AgGa2PTe2 (I-4m2)

AgGa2PTe2 was modelled from AgIn2AsTe2 (I-4m2; itself a constructed crystal) by replacing In by Ga, then replacing As by P.

Method
Structure relaxed by r2SCAN in our DFT code. Also run on that structure: the hybrid HSE06 (VASP). Relaxed separately: PBEsol (our DFT code) and the hybrid PBE0+SOC (our DFT code).

Computing times, on virtual CPUs of a shared AMD EPYC server
Method | k-points | One run
r2SCAN (our DFT code) | 6×6×6 | 46 s on 1 CPU
PBEsol (our DFT code) | 6×6×6 | 29 s on 1 CPU
rMGGAC (VASP) | 6×6×6 | not given
MS2 (GPAW) | 6×6×6 | not given
HSE06 (VASP) | 4×4×4 | not given
PBE0+SOC (our DFT code) | 4×4×4 | 4.9 min on 8 CPUs
One run is the wall time to compute the 6-atom cell from scratch, at fixed geometry with those k-points, plus any analysis of its bands, orbitals and charges, which differs between methods. Semilocal runs correct the energies, forces and stresses of PBE0+SOC (our DFT code) for a coarse k-mesh, and a single run's time leaves them out.

The formation energy's elemental references include orthorhombic P. PBE0 is a global hybrid on PBE. PBE0 typically makes a semiconductor's gap 0.5 eV too wide.

Structure
The crystal is tetragonal, I-4m2 (No. 119), with a = 4.121 Å, c = 18.964 Å. Its sites are P 2c (0, 1/2, 1/4); Ag 2a (0, 0, 0); Ga 4e (0, 0, 0.3177); Te 4f (1/2, 0, 0.0970). Ga has 2 P at 2.43 and 2 Te at 2.62 Å; Ag has 4 Te at 2.76 Å.

Stability
At 0 K, r2SCAN finds no imaginary vibration at the zone centre.

Properties
Property | Method and value
Band gap (eV) | r2SCAN gives 0.50, HSE06 gives 0.96, PBEsol gives 0.07, PBE0+SOC gives 1.40
Formation energy (eV/atom) | r2SCAN gives −0.332, PBEsol gives −0.222
Volume per atom (Å³) | r2SCAN gives 26.83, PBEsol gives 26.28, PBE0+SOC gives 26.91
Bulk modulus (GPa) | PBEsol gives 58
Harmonic-mean electron mass (m_e) | r2SCAN gives 0.074
Shear modulus (GPa) | PBEsol gives 21
Debye temperature from elasticity (K) | PBEsol gives 219
Highest TO phonon at Γ (cm⁻¹) | r2SCAN gives 331, PBEsol gives 323

In r2SCAN the gap is direct; the valence edge is mainly Te p.